Relaxed point defects in Sr2PCl (Fd-3m)

Each is one defect in a periodic cell, named by the atoms that it adds and removes. Nearby atoms may have rearranged, and its site needn't be the most stable one. Unless it was free, the lattice is the bulk crystal's, which may come from another functional.

One interstitial H atom (Cl16HP16Sr32, charge +1), loosely relaxed in r2SCAN+rVV10:
65
Lattice="0 12.3768 0 -12.3768 0 0 0 0 12.3768" pbc="T T T"
Sr -9.405 6.259 0.112
Sr -12.229 9.087 0.114
Sr -6.146 2.941 0.16
Sr -3.168 12.34 0.16
H -2.207 3.91 0.707
Sr -6.056 0.053 2.973
Cl -0.016 3.017 3.039
Cl -3.089 6.09 3.045
Sr -12.246 6.241 2.966
Sr -9.394 9.093 2.966
Sr -3.233 2.876 3.059
P -6.172 3.032 3.092
P -9.275 6.118 3.072
P -12.368 9.21 3.076
Cl -6.17 9.225 3.07
Cl -9.262 12.317 3.07
P -3.078 12.314 3.093
Sr -9.154 3.153 3.219
Sr -6.307 6.012 3.213
Sr -2.957 9.331 3.223
Sr -0.097 12.179 3.214
Sr -9.146 6.01 6.048
Sr -6.303 3.161 6.069
Sr -0.098 9.34 6.052
Sr -2.948 12.182 6.07
P -9.263 3.033 6.176
Cl -3.074 3.034 6.177
Cl -12.367 6.115 6.174
P -6.171 6.13 6.176
Cl -9.267 9.22 6.178
P -3.076 9.223 6.178
P -12.356 12.316 6.176
Cl -6.161 12.324 6.178
Sr -9.381 0.055 6.301
Sr -12.222 2.908 6.282
Sr -3.202 6.262 6.282
Sr -6.054 9.106 6.302
Sr -12.222 0.054 9.137
Sr -9.369 2.915 9.13
Sr -6.056 6.264 9.137
Sr -3.195 9.116 9.131
P -12.355 3.037 9.263
Cl -6.123 3.045 9.32
Sr -2.921 3.186 9.3
Cl -9.268 6.124 9.284
P -3.072 6.129 9.262
Cl -12.365 9.218 9.283
P -6.161 9.232 9.28
P -9.254 12.327 9.279
Cl -3.066 12.369 9.316
Sr -0.095 6.014 9.38
Sr -9.137 9.351 9.387
Sr -6.283 12.203 9.386
Sr -12.362 3.122 12.188
Sr -2.992 6.13 12.187
Sr -6.302 9.362 12.24
Sr -9.125 12.188 12.24
Cl -9.261 3.033 12.366
P -3.095 3.015 12.37
Cl -6.156 6.115 12.365
P -0.032 6.082 12.367
P -9.266 9.224 12.364
Cl -3.077 9.224 12.365
Cl -0.002 12.322 12.362
P -6.12 12.366 12.36

One interstitial H atom (Cl16HP16Sr32, atomic moments summing to 0.3 μB), relaxed in r2SCAN+rVV10:
65
Lattice="0 12.3768 0 -12.3768 0 0 0 0 12.3768" pbc="T T T"
P -6.168 12.32 0.01
Sr -3.199 0.029 0.111
Sr -6.081 2.912 0.111
Sr -9.382 6.256 0.101
Sr -12.229 9.104 0.1
H -2.22 3.89 0.938
Sr -12.27 6.219 2.925
Sr -6.04 0.068 2.973
Sr -3.189 2.921 2.98
Sr -9.398 9.09 2.96
Cl -12.322 2.981 3.089
P -6.16 3.039 3.077
P -9.285 6.121 3.073
Cl -3.129 6.165 3.089
P -12.367 9.205 3.072
Cl -6.174 9.223 3.081
Cl -9.262 12.312 3.08
P -3.07 12.328 3.077
Sr -9.137 3.154 3.206
Sr -6.309 6.01 3.206
Sr -2.957 9.35 3.206
Sr -0.1 12.18 3.205
Sr -9.15 6.005 6.045
Sr -0.105 9.338 6.045
Sr -6.296 3.164 6.054
Sr -2.946 12.191 6.054
P -9.262 3.032 6.175
Cl -3.077 3.032 6.167
Cl -12.373 6.113 6.156
P -6.178 6.135 6.176
Cl -9.267 9.22 6.177
P -3.077 9.224 6.175
P -12.353 12.31 6.175
Cl -6.164 12.322 6.179
Sr -9.381 0.06 6.302
Sr -12.229 2.904 6.297
Sr -3.206 6.257 6.297
Sr -6.049 9.107 6.302
Sr -12.223 0.059 9.146
Sr -9.384 2.914 9.143
Sr -6.049 6.263 9.147
Sr -3.196 9.104 9.143
P -12.358 3.03 9.274
Cl -6.182 3.063 9.265
Cl -9.264 6.131 9.263
P -3.08 6.129 9.275
Cl -12.354 9.221 9.262
P -6.165 9.237 9.275
P -9.249 12.323 9.274
Cl -3.049 12.307 9.263
Sr -2.947 3.163 9.357
Sr -0.107 6.002 9.372
Sr -9.135 9.351 9.392
Sr -6.271 12.214 9.413
Sr -0.078 3.177 12.245
Sr -2.931 6.031 12.245
Sr -6.293 9.351 12.245
Sr -9.137 12.192 12.245
P -3.104 3.006 12.324
P -12.343 6.143 12.322
Cl -9.272 3.03 12.361
Cl -6.16 6.112 12.357
P -9.26 9.225 12.366
Cl -3.078 9.214 12.361
Cl -12.376 12.324 12.355
